Relaxed crystal structures

Sc2O2S (P-3m1), relaxed in HSE06:
{"group": "P-3m1", "cell": {"a": 3.525, "c": 6.247}, "sites": [["Sc", "2d", "1/3", "2/3", 0.2868], ["S", "1a", 0, 0, 0], ["O", "2d", "1/3", "2/3", 0.6296]]}

BaMg2N2 (P-3m1), relaxed in HSE06:
{"group": "P-3m1", "cell": {"a": 3.677, "c": 6.663}, "sites": [["Ba", "1a", 0, 0, 0], ["Mg", "2d", "1/3", "2/3", 0.6226], ["N", "2d", "1/3", "2/3", 0.2928]]}

Na2SrS2 (P-3m1), relaxed in HSE06:
{"group": "P-3m1", "cell": {"a": 4.432, "c": 7.243}, "sites": [["Sr", "1a", 0, 0, 0], ["Na", "2d", "1/3", "2/3", 0.628], ["S", "2d", "1/3", "2/3", 0.2325]]}

Na2BaS2 (P-3m1), relaxed in HSE06:
{"group": "P-3m1", "cell": {"a": 4.572, "c": 7.461}, "sites": [["Ba", "1a", 0, 0, 0], ["Na", "2d", "1/3", "2/3", 0.624], ["S", "2d", "1/3", "2/3", 0.2438]]}

SrCu2S2 (P-3m1), relaxed in HSE06:
{"group": "P-3m1", "cell": {"a": 4.02, "c": 6.755}, "sites": [["Sr", "1a", 0, 0, 0], ["Cu", "2d", "1/3", "2/3", 0.6238], ["S", "2d", "1/3", "2/3", 0.2687]]}

K2BaS2 (P-3m1), relaxed in HSE06:
{"group": "P-3m1", "cell": {"a": 4.85, "c": 8.049}, "sites": [["Ba", "1a", 0, 0, 0], ["K", "2d", "1/3", "2/3", 0.6327], ["S", "2d", "1/3", "2/3", 0.2138]]}
